Relaxed surfaces of In6ReO12 (R-3)

Miller indices refer to the conventional cell with roughly a = 9.7 Å, c = 9.1 Å. A slab's termination, or an adsorbate's site, needn't be the most stable one. Unless it was free, the lattice is the bulk crystal's, which may come from another functional.

A (0001) slab (24 In, 48 O and 4 Re atoms, net moment 3.8 μB), relaxed in r2SCAN:
76
Lattice="9.5253 0 0 4.7626 8.2491 0 0 0 25.5241" pbc="T T F"
O 10.254 1.397 7.228
O 5.608 6.92 7.228
O 12.714 8.182 7.228
O 8.367 3.919 7.666
O 11.473 5.286 7.666
O 8.736 7.293 7.666
Re 0 0 8.079
In 10.341 3.481 8.137
In 7.369 5.802 8.137
In 10.865 7.215 8.137
In 3.444 0.875 8.568
O 5.646 1.012 8.565
In 7.045 2.545 8.568
O 2.816 2.854 8.565
O 5.826 4.383 8.565
In 3.799 4.829 8.568
O 8.799 1.42 9.317
O 13.422 6.91 9.317
O 6.355 8.168 9.317
O 10.274 3.987 10.216
O 7.841 5.607 10.216
O 10.46 6.904 10.216
O 3.646 1.162 10.707
O 6.696 2.577 10.707
O 3.946 4.51 10.707
In 5.616 0.671 11.153
In 2.535 3.05 11.153
In 6.136 4.528 11.153
Re 9.525 5.499 11.257
In 8.672 2.025 11.43
In 12.961 6.498 11.43
In 6.943 7.976 11.43
O 7.549 0.183 11.831
O 1.147 1.62 11.831
O 5.592 6.446 11.831
O 8.562 4.14 12.265
O 11.184 5.345 12.265
O 8.83 7.013 12.265
O 5.458 1.236 13.259
O 3.104 2.904 13.259
O 5.726 4.109 13.259
O 8.696 1.803 13.694
O 13.141 6.629 13.694
O 6.739 8.066 13.694
In 7.345 0.274 14.094
In 1.327 1.751 14.094
In 5.616 6.224 14.094
Re 4.763 2.75 14.267
In 8.152 3.721 14.371
In 11.752 5.199 14.371
In 8.672 7.578 14.371
O 10.342 3.739 14.817
O 7.592 5.672 14.817
O 10.642 7.087 14.817
O 3.828 1.345 15.308
O 6.447 2.642 15.308
O 4.014 4.262 15.308
O 7.933 0.081 16.207
O 0.866 1.339 16.207
O 5.489 6.829 16.207
In 10.489 3.42 16.956
O 8.462 3.866 16.959
O 11.472 5.395 16.959
In 7.243 5.704 16.956
O 8.642 7.237 16.959
In 10.844 7.374 16.956
Re 0 0 17.445
In 3.423 1.034 17.387
In 6.919 2.447 17.387
In 3.947 4.768 17.387
O 5.552 0.957 17.858
O 2.815 2.963 17.858
O 5.921 4.33 17.858
O 1.574 0.067 18.296
O 8.68 1.329 18.296
O 4.034 6.852 18.296

A (21-31) slab (24 In, 48 O and 4 Re atoms, net moment 4 μB), relaxed in r2SCAN:
76
Lattice="6.2536 0 0 -3.0022 12.7079 0 0 0 27.0741" pbc="T T F"
O 3.717 2.864 7.533
O 0.279 10.905 8.306
O -0.039 7.169 8.419
O 3.407 5.445 8.604
O -2.89 12.53 8.578
O -0.357 4.2 8.673
Re 4.154 3.661 8.967
In 1.274 5.559 8.981
In 0.849 9.061 9.035
In 0.858 1.723 9.336
In 4.341 7.239 9.309
In 1.418 12.511 9.3
In -1.563 11.193 9.444
O 2.153 3.37 9.542
O 2.313 7.731 9.639
O 4.967 1.935 9.653
O 2.486 0.319 9.872
O -1.076 9.188 10.025
O 2.067 10.525 10.315
O 4.255 4.069 10.964
O 1.143 5.51 11.057
O 4.283 6.986 11.425
O 0.841 1.771 11.458
O -2.037 11.333 11.591
O 4.571 0.003 11.683
In 2.049 3.659 11.764
In 2.239 7.208 11.863
In 2.314 0.297 12.051
In 5.141 2.161 12.071
Re 2.283 10.942 12.124
In -0.731 5.568 12.223
In -1.12 9.058 12.197
O 2.961 9.148 12.435
O 0.489 10.51 12.633
O 0.37 7.491 12.712
O 3.161 2.205 12.791
O 0.095 3.843 12.958
O 2.77 5.187 13.251
O 2.732 11.375 13.823
O 2.156 0.012 14.117
O 5.343 1.649 14.283
O -1.241 6.052 14.441
O -1.121 9.071 14.362
O 2.541 7.414 14.639
Re 3.219 5.621 14.95
In 0.368 7.504 14.877
In -0.021 10.995 14.852
In 3.363 1.693 15.003
In -0.063 3.557 15.023
In 3.263 9.355 15.211
In 0.202 0.195 15.31
O 3.933 3.852 15.391
O 1.285 5.23 15.483
O 1.41 2.083 15.616
O 1.219 9.576 15.649
O -1.895 11.052 16.018
O 1.247 12.493 16.11
O 3.435 6.037 16.759
O 0.324 7.374 17.049
O -0.236 3.535 17.202
O 3.537 1.92 17.421
O 3.189 8.831 17.435
O 0.097 0.484 17.532
In 0.811 5.369 17.63
In 1.393 2.132 17.738
In 4.084 4.051 17.774
In 1.161 9.323 17.765
In -1.601 7.501 18.039
Re 4.35 0.193 18.107
In -2.026 11.004 18.093
O -0.394 12.362 18.401
O 2.139 4.032 18.496
O 2.095 11.118 18.47
O -0.712 9.393 18.655
O -1.03 5.657 18.769
O 4.787 0.99 19.542

A (10-11) slab (12 In, 24 O and 2 Re atoms), relaxed in r2SCAN with the first 14 atoms held:
38
Lattice="6.2536 0 0 -1.0007 6.173 0 0 0 26.3962" pbc="T T F"
O 0.133 3.223 11.41
O 5.344 0.685 11.456
In -0.733 5.149 11.518
In 3.305 0.475 11.972
O 2.879 4.444 12.142
O 1.429 0.366 12.856
In -0.06 1.999 13.076
O 3.926 2.125 13.32
O 5.034 4.487 13.649
Re 3.251 3.821 13.922
O 1.469 3.155 14.194
O 2.577 5.517 14.523
In 0.309 5.643 14.767
O -0.179 1.103 14.987
O 4.154 4.529 6.439
O -0.342 6.018 7.744
Re 4.282 5.322 7.921
O 4.553 0.89 8.072
O 2.518 4.912 8.493
In 2.375 0.68 8.775
O 0.994 2.27 8.944
O 4.815 4.287 9.345
In 5.356 2.144 9.751
In 1.97 3.685 10.204
O 3.311 2.013 10.307
O 1.041 5.642 10.462
O 3.733 3.213 15.611
In 4.225 1.003 15.966
O 2.165 0.736 16.393
In 0.994 2.475 16.399
O -0.014 4.369 16.361
O 5.419 2.114 17.602
In 4.358 3.982 17.595
O 3.278 5.848 17.712
O 2.248 3.367 17.908
In 1.242 5.231 17.91
O -0.555 5.24 18.924
In 5.432 0.728 19.24

A (10-11) slab (12 In, 24 O and 2 Re atoms, net moment 2 μB), relaxed in r2SCAN:
38
Lattice="6.2536 0 0 -1.0007 6.173 0 0 0 25.6029" pbc="T T F"
O 0.058 3.324 7.13
O 5.256 0.492 7.387
In 5.347 4.966 7.586
O 3.026 4.271 8.135
In 3.46 0.229 8.274
O 1.455 0.286 8.493
In 0.003 2.012 8.695
O 4.002 2.009 9.321
O 5.149 4.348 9.668
Re 3.279 3.669 9.838
O 1.474 3.042 10.035
O 2.479 5.54 10.304
In 0.303 5.619 10.625
O -0.155 1.037 10.728
O 3.577 3.425 11.615
In 4.247 0.855 11.687
In 0.912 2.471 12.077
O 2.192 0.831 12.209
O 0.178 4.442 12.392
O 5.324 2.024 13.211
O 3.31 5.635 13.394
In 4.59 3.995 13.526
In 1.255 5.611 13.916
O 1.925 3.041 13.988
O -0.596 5.429 14.875
In 5.199 0.846 14.978
O 3.023 0.926 15.298
O 4.028 3.424 15.568
Re 2.223 2.797 15.765
O 0.353 2.118 15.935
O 1.5 4.457 16.282
In 5.499 4.453 16.908
O 5.048 0.007 17.11
In 3.043 0.064 17.329
O 2.476 2.194 17.468
In 0.155 1.5 18.017
O 0.246 5.974 18.216
O 5.444 3.141 18.473

A (0001) slab (36 In, 72 O and 6 Re atoms, net moment 5.7 μB), relaxed in r2SCAN with the first 38 atoms held:
114
Lattice="9.5253 0 0 4.7626 8.2491 0 0 0 31.4785" pbc="T T F"
O 5.45 1.284 13.214
O 3.15 2.888 13.214
O 5.689 4.078 13.214
O 8.674 1.804 13.704
O 13.152 6.61 13.704
O 6.75 8.084 13.704
In 7.316 0.274 14.058
In 1.342 1.776 14.058
In 5.63 6.199 14.058
Re 4.763 2.75 14.251
In 8.184 3.723 14.443
In 11.734 5.226 14.443
In 8.658 7.549 14.443
O 10.377 3.696 14.797
O 7.538 5.664 14.797
O 10.662 7.138 14.797
O 3.837 1.422 15.287
O 6.376 2.612 15.287
O 4.076 4.216 15.287
O 7.912 0.138 16.192
O 0.926 1.328 16.192
O 5.45 6.783 16.192
O 8.389 3.86 16.682
O 11.513 5.335 16.682
O 8.674 7.303 16.682
In 10.393 3.449 17.036
In 7.316 5.773 17.036
In 10.867 7.276 17.036
Re 0 0 17.228
In 3.421 0.973 17.42
In 6.972 2.476 17.42
In 3.895 4.8 17.42
O 5.614 0.946 17.774
O 2.775 2.914 17.774
O 5.899 4.389 17.774
O 8.838 1.466 18.264
O 13.362 6.921 18.264
O 6.376 8.111 18.264
O 10.266 1.393 7.239
O 5.598 6.911 7.239
O 12.711 8.195 7.239
O 8.361 3.927 7.668
O 11.469 5.278 7.668
O 8.745 7.294 7.668
Re 0 0 8.091
In 10.332 3.478 8.154
In 7.371 5.812 8.154
In 10.873 7.209 8.154
In 3.435 0.867 8.569
O 5.65 1.01 8.604
In 7.057 2.542 8.569
O 2.812 2.851 8.604
O 5.826 4.388 8.604
In 3.796 4.84 8.569
O 8.816 1.434 9.325
O 13.401 6.918 9.325
O 6.359 8.147 9.325
O 10.273 3.997 10.232
O 7.851 5.603 10.232
O 10.452 6.898 10.232
O 3.645 1.144 10.706
O 6.712 2.584 10.706
O 3.931 4.52 10.706
In 5.627 0.682 11.114
In 2.539 3.035 11.114
In 6.121 4.533 11.114
Re 9.525 5.499 11.299
In 8.67 2.037 11.448
In 12.951 6.49 11.448
In 6.954 7.971 11.448
O 7.547 0.183 11.825
O 1.147 1.621 11.825
O 5.593 6.445 11.825
O 8.574 4.148 12.295
O 11.171 5.352 12.295
O 8.831 6.999 12.295
O 10.22 4 19.184
O 7.88 5.647 19.184
O 10.476 6.851 19.184
O 3.615 1.128 19.654
O 6.741 2.567 19.654
O 3.932 4.554 19.654
In 5.618 0.713 20.031
In 2.571 3.028 20.031
In 6.099 4.509 20.031
Re 9.525 5.499 20.179
In 8.66 2.068 20.364
In 12.93 6.466 20.364
In 6.986 7.964 20.364
O 7.576 0.165 20.772
O 1.118 1.605 20.772
O 5.594 6.478 20.772
O 8.598 4.101 21.246
O 11.2 5.396 21.246
O 8.777 7.001 21.246
O 5.472 1.316 22.154
O 3.166 2.852 22.154
O 5.65 4.081 22.154
In 7.231 0.208 22.91
O 8.638 1.74 22.875
In 1.327 1.883 22.91
In 5.73 6.158 22.91
O 13.225 6.61 22.875
O 6.713 8.148 22.875
In 8.178 3.79 23.325
In 11.68 5.187 23.325
In 8.718 7.521 23.325
Re 4.763 2.75 23.387
O 10.305 3.705 23.81
O 7.581 5.721 23.81
O 10.689 7.072 23.81
O 4.021 1.357 24.24
O 6.339 2.804 24.24
O 3.927 4.088 24.24
